Relaxed crystal structures

GdCo3GaB (P6/mmm), relaxed in r2SCAN:
{"group": "P6/mmm", "cell": {"a": 5.162, "c": 6.661}, "sites": [["Gd", "1a", 0, 0, 0], ["Gd", "1b", 0, 0, 0.5], ["Co", "6i", 0.5, 0, 0.2952], ["Ga", "2c", "1/3", "2/3", 0], ["B", "2d", "1/3", "2/3", 0.5]]}

Mn4Co8Ga3Si (R-3m), relaxed in r2SCAN:
{"group": "R-3m", "cell": {"a": 3.995, "c": 39.159}, "sites": [["Mn", "6c", 0, 0, 0.1251], ["Mn", "6c", 0, 0, 0.3754], ["Co", "6c", 0, 0, 0.0629], ["Co", "6c", 0, 0, 0.1861], ["Co", "6c", 0, 0, 0.3124], ["Co", "6c", 0, 0, 0.4395], ["Ga", "3a", 0, 0, 0], ["Ga", "6c", 0, 0, 0.2495], ["Si", "3b", 0, 0, 0.5]]}

Mn4Co8Ga3Si (Pm-3m), relaxed in r2SCAN:
{"group": "Pm-3m", "cell": {"a": 5.65}, "sites": [["Si", "1a", 0, 0, 0], ["Ga", "3c", 0, 0.5, 0.5], ["Mn", "1b", 0.5, 0.5, 0.5], ["Mn", "3d", 0.5, 0, 0], ["Co", "8g", 0.2442, 0.2442, 0.2442]]}
